Relaxed structures: P-3m1 MgBr2(0001) on P-4m2 AlGaAs2(112) [zincblende (110)]

11 cells of MgBr2(0001) on 3 of AlGaAs2(112), with [5-4-10] along [20-1]; the film is strained by +1.8% and −4.3% in the plane and +1.2% along its normal. The learned potential PET-MAD placed the film on the substrate, for up to three pairs of terminations. DFT then relaxed up to 6 Å on each side of the interface, with the rest of the substrate held and the rest of the film rigid, and the same atoms of each slab alone.

The interface (33 Al, 66 As, 66 Br, 33 Ga and 33 Mg atoms), relaxed in r2SCAN+rVV10:
231
Lattice="5.6511 8.0066 0 -11.3021 8.0066 0 0 0 53.76" pbc="T T F"
As -1.607 1.961 7.168
As -7.23 5.956 7.177
As -1.579 5.956 7.177
As 4.072 5.956 7.177
As -7.258 9.968 7.168
As -1.607 9.968 7.168
Al -6.07 7.971 7.842
Al -0.419 7.971 7.842
Al 5.232 7.971 7.842
Ga -0.419 3.949 7.854
Ga -6.07 11.956 7.854
Ga -0.419 11.956 7.854
Al -2.811 5.964 9.301
Al 2.84 5.964 9.301
Ga -8.463 9.955 9.326
Ga -2.812 9.955 9.326
Ga 2.84 9.955 9.326
Al -2.811 13.971 9.301
As -4.227 3.96 9.426
As 1.424 3.96 9.426
As -9.885 7.957 9.412
As -4.234 7.957 9.412
As 1.417 7.957 9.412
As -4.227 11.967 9.426
As -1.431 1.963 11.394
Al -0.01 3.962 11.422
As -7.097 5.951 11.375
As -1.446 5.951 11.375
Ga -5.672 7.954 11.42
Ga -0.021 7.954 11.42
As -7.082 9.97 11.394
As -1.431 9.97 11.394
Al -5.661 11.969 11.422
Al -0.01 11.969 11.422
As -7.097 13.958 11.375
Ga -5.672 15.961 11.42
As -4.238 3.95 13.4
As 1.413 3.95 13.4
Ga -2.826 5.953 13.402
Ga 2.825 5.953 13.402
As -9.889 7.957 13.405
As -4.238 7.957 13.405
As 1.413 7.957 13.405
Al -8.477 9.957 13.402
Al -2.826 9.957 13.402
Al 2.826 9.957 13.402
As -4.238 11.956 13.4
Ga -2.825 13.96 13.402
As -1.413 1.955 15.402
Ga 0 3.959 15.404
As -7.064 5.963 15.406
As -1.413 5.963 15.406
Al -5.651 7.962 15.404
Al 0 7.962 15.404
As -7.064 9.962 15.402
As -1.413 9.962 15.402
Ga -5.651 11.966 15.404
Ga 0 11.966 15.404
As -7.064 13.969 15.406
Al -5.651 15.969 15.404
As -4.238 3.969 17.408
As 1.413 3.969 17.408
Al -2.826 5.968 17.406
Al 2.826 5.968 17.406
As -9.889 7.968 17.404
As -4.238 7.968 17.404
As 1.413 7.968 17.404
Ga -8.477 9.971 17.406
Ga -2.825 9.971 17.406
Ga 2.826 9.971 17.406
As -4.238 11.975 17.408
Al -2.825 13.975 17.406
As -1.413 1.974 19.41
Al 0 3.974 19.407
As -7.064 5.973 19.405
As -1.413 5.973 19.405
Ga -5.651 7.977 19.407
Ga 0 7.977 19.407
As -7.064 9.981 19.41
As -1.413 9.981 19.41
Al -5.651 11.98 19.407
Al 0 11.98 19.407
As -7.064 13.98 19.405
Ga -5.651 15.984 19.407
As -4.238 3.979 21.407
As 1.413 3.979 21.407
Ga -2.826 5.983 21.409
Ga 2.825 5.983 21.409
As -9.889 7.987 21.411
As -4.238 7.987 21.411
As 1.413 7.987 21.411
Al -8.477 9.986 21.409
Al -2.825 9.986 21.409
Al 2.826 9.986 21.409
As -4.238 11.986 21.407
Ga -2.826 13.989 21.409
As -1.427 1.97 23.42
Ga -0.013 3.979 23.39
As -7.094 5.983 23.436
As -1.438 5.981 23.431
As 4.213 5.98 23.432
Al -5.662 7.977 23.393
Al -0.012 7.979 23.39
As -7.083 9.978 23.426
As -1.432 9.98 23.424
Ga -5.664 11.985 23.393
Ga -0.016 11.989 23.389
Al -5.658 15.981 23.394
As -4.226 3.977 25.396
As 1.422 3.975 25.402
As -9.879 7.976 25.4
As -4.224 7.976 25.392
As 1.428 7.979 25.385
As -4.231 11.981 25.408
Al -2.803 5.975 25.497
Al 2.842 5.976 25.495
Ga -8.459 9.981 25.487
Ga -2.806 9.982 25.485
Ga 2.846 9.986 25.474
Al -2.807 13.979 25.507
Al -0.419 3.968 26.963
Ga -6.055 7.982 26.969
Ga -0.405 7.984 26.958
Ga 5.233 7.991 26.97
Al -6.071 11.974 26.973
Al -0.407 11.965 26.964
As -1.617 1.975 27.635
As -7.222 5.969 27.631
As -1.58 5.983 27.626
As 4.06 5.983 27.627
As -7.255 9.969 27.642
As -1.598 9.968 27.638
Br -4.931 5.729 30.917
Br 1.723 6.455 30.921
Br -1.859 7.91 30.949
Br -5.438 9.364 30.944
Br 1.219 10.096 30.905
Br -9.075 10.833 30.949
Br -0.811 0.606 30.971
Br -1.335 4.249 30.962
Br -8.558 7.203 30.957
Br -2.386 11.569 30.954
Br -5.947 12.987 30.973
Mg -3.564 4.035 32.444
Mg -7.159 5.509 32.446
Mg 2.595 8.403 32.44
Mg -0.994 9.87 32.443
Mg 0.034 2.576 32.494
Mg 3.106 4.77 32.456
Mg -0.48 6.223 32.459
Mg -4.066 7.674 32.461
Mg -7.677 9.143 32.454
Mg -4.58 11.312 32.495
Mg -5.095 14.95 32.505
Br -2.2 2.341 33.976
Br 0.897 4.545 33.991
Br -2.699 5.982 33.976
Br 3.967 6.713 33.981
Br -6.287 7.449 33.967
Br 0.388 8.185 33.965
Br -9.883 8.909 34.008
Br -3.201 9.624 33.99
Br -6.813 11.082 33.982
Br -0.123 11.82 33.959
Br -3.711 13.271 34.007
Br -0.755 0.722 37.263
Br -1.269 4.361 37.263
Br -4.865 5.817 37.263
Br 1.814 6.544 37.263
Br -8.461 7.272 37.263
Br -1.782 8 37.263
Br -5.379 9.456 37.263
Br 1.3 10.184 37.263
Br -8.975 10.912 37.263
Br -2.296 11.639 37.263
Br -5.892 13.095 37.263
Mg 0.107 2.671 38.778
Mg -3.489 4.127 38.778
Mg 3.19 4.855 38.778
Mg -7.085 5.583 38.778
Mg -0.406 6.311 38.778
Mg -4.003 7.766 38.778
Mg 2.676 8.494 38.778
Mg -7.599 9.222 38.778
Mg -0.92 9.95 38.778
Mg -4.516 11.406 38.778
Mg -5.03 15.045 38.778
Br -2.113 2.438 40.291
Br 0.969 4.621 40.291
Br -2.627 6.077 40.291
Br 4.051 6.805 40.291
Br -6.223 7.533 40.291
Br 0.455 8.261 40.291
Br -9.819 8.988 40.291
Br -3.141 9.716 40.291
Br -6.737 11.172 40.291
Br -0.058 11.9 40.291
Br -3.655 13.356 40.291
Br -0.715 0.766 43.594
Br -1.228 4.406 43.594
Br -4.824 5.861 43.594
Br 1.854 6.589 43.594
Br -8.421 7.317 43.594
Br -1.742 8.045 43.594
Br -5.338 9.501 43.594
Br 1.34 10.229 43.594
Br -8.934 10.957 43.594
Br -2.256 11.684 43.594
Br -5.852 13.14 43.594
Mg 0.154 2.717 45.11
Mg -3.442 4.173 45.11
Mg 3.236 4.901 45.11
Mg -7.039 5.629 45.11
Mg -0.36 6.357 45.11
Mg -3.956 7.812 45.11
Mg 2.722 8.54 45.11
Mg -7.552 9.268 45.11
Mg -0.874 9.996 45.11
Mg -4.47 11.452 45.11
Mg -4.984 15.091 45.11
Br -2.066 2.487 46.632
Br 1.016 4.671 46.632
Br -2.58 6.126 46.632
Br 4.098 6.854 46.632
Br -6.176 7.582 46.632
Br 0.502 8.31 46.632
Br -9.772 9.038 46.632
Br -3.094 9.766 46.632
Br -6.69 11.221 46.632
Br -0.011 11.949 46.632
Br -3.608 13.405 46.632

The strained slab of P-3m1 MgBr2(0001) alone (66 Br and 33 Mg atoms), relaxed in r2SCAN+rVV10:
99
Lattice="5.6511 8.0066 0 -11.3021 8.0066 0 0 0 28.8" pbc="T T F"
Br -0.84 0.622 6.565
Br -1.353 4.263 6.567
Br -4.949 5.717 6.568
Br 1.731 6.443 6.566
Br -8.544 7.175 6.566
Br -1.866 7.903 6.566
Br -5.463 9.359 6.567
Br 1.215 10.082 6.567
Br -9.058 10.813 6.566
Br -2.378 11.544 6.568
Br -5.975 12.998 6.566
Mg 0.024 2.578 8.087
Mg -3.572 4.032 8.087
Mg 3.109 4.761 8.087
Mg -7.167 5.492 8.088
Mg -0.489 6.219 8.088
Mg -4.086 7.674 8.087
Mg 2.594 8.399 8.087
Mg -7.681 9.13 8.088
Mg -1.003 9.858 8.088
Mg -4.598 11.314 8.087
Mg -5.112 14.952 8.088
Br -2.187 2.345 9.602
Br 0.895 4.53 9.6
Br -2.703 5.986 9.6
Br 3.978 6.713 9.603
Br -6.298 7.445 9.604
Br 0.38 8.171 9.603
Br -9.893 8.898 9.602
Br -3.217 9.626 9.603
Br -6.809 11.081 9.603
Br -0.134 11.811 9.602
Br -3.728 13.266 9.603
Br -0.741 0.765 12.865
Br -1.254 4.404 12.865
Br -4.851 5.86 12.865
Br 1.828 6.588 12.865
Br -8.447 7.316 12.865
Br -1.768 8.044 12.865
Br -5.364 9.499 12.865
Br 1.314 10.227 12.865
Br -8.961 10.955 12.865
Br -2.282 11.683 12.865
Br -5.878 13.139 12.865
Mg 0.122 2.715 14.38
Mg -3.475 4.17 14.38
Mg 3.204 4.898 14.38
Mg -7.071 5.626 14.38
Mg -0.392 6.354 14.38
Mg -3.988 7.81 14.38
Mg 2.69 8.538 14.38
Mg -7.584 9.266 14.38
Mg -0.906 9.993 14.38
Mg -4.502 11.449 14.38
Mg -5.016 15.088 14.38
Br -2.099 2.481 15.894
Br 0.983 4.665 15.894
Br -2.613 6.12 15.894
Br 4.066 6.848 15.894
Br -6.209 7.576 15.894
Br 0.47 8.304 15.894
Br -9.805 9.032 15.894
Br -3.127 9.76 15.894
Br -6.723 11.216 15.894
Br -0.044 11.943 15.894
Br -3.64 13.399 15.894
Br -0.7 0.81 19.196
Br -1.214 4.449 19.196
Br -4.81 5.905 19.196
Br 1.868 6.633 19.196
Br -8.406 7.361 19.196
Br -1.728 8.089 19.196
Br -5.324 9.544 19.196
Br 1.355 10.272 19.196
Br -8.92 11 19.196
Br -2.242 11.728 19.196
Br -5.838 13.184 19.196
Mg 0.168 2.761 20.712
Mg -3.428 4.217 20.712
Mg 3.251 4.944 20.712
Mg -7.024 5.672 20.712
Mg -0.346 6.4 20.712
Mg -3.942 7.856 20.712
Mg 2.737 8.584 20.712
Mg -7.538 9.312 20.712
Mg -0.859 10.039 20.712
Mg -4.456 11.495 20.712
Mg -4.969 15.135 20.712
Br -2.052 2.531 22.235
Br 1.03 4.714 22.235
Br -2.566 6.17 22.235
Br 4.113 6.898 22.235
Br -6.162 7.626 22.235
Br 0.517 8.354 22.235
Br -9.758 9.081 22.235
Br -3.08 9.809 22.235
Br -6.676 11.265 22.235
Br 0.003 11.993 22.235
Br -3.593 13.449 22.235
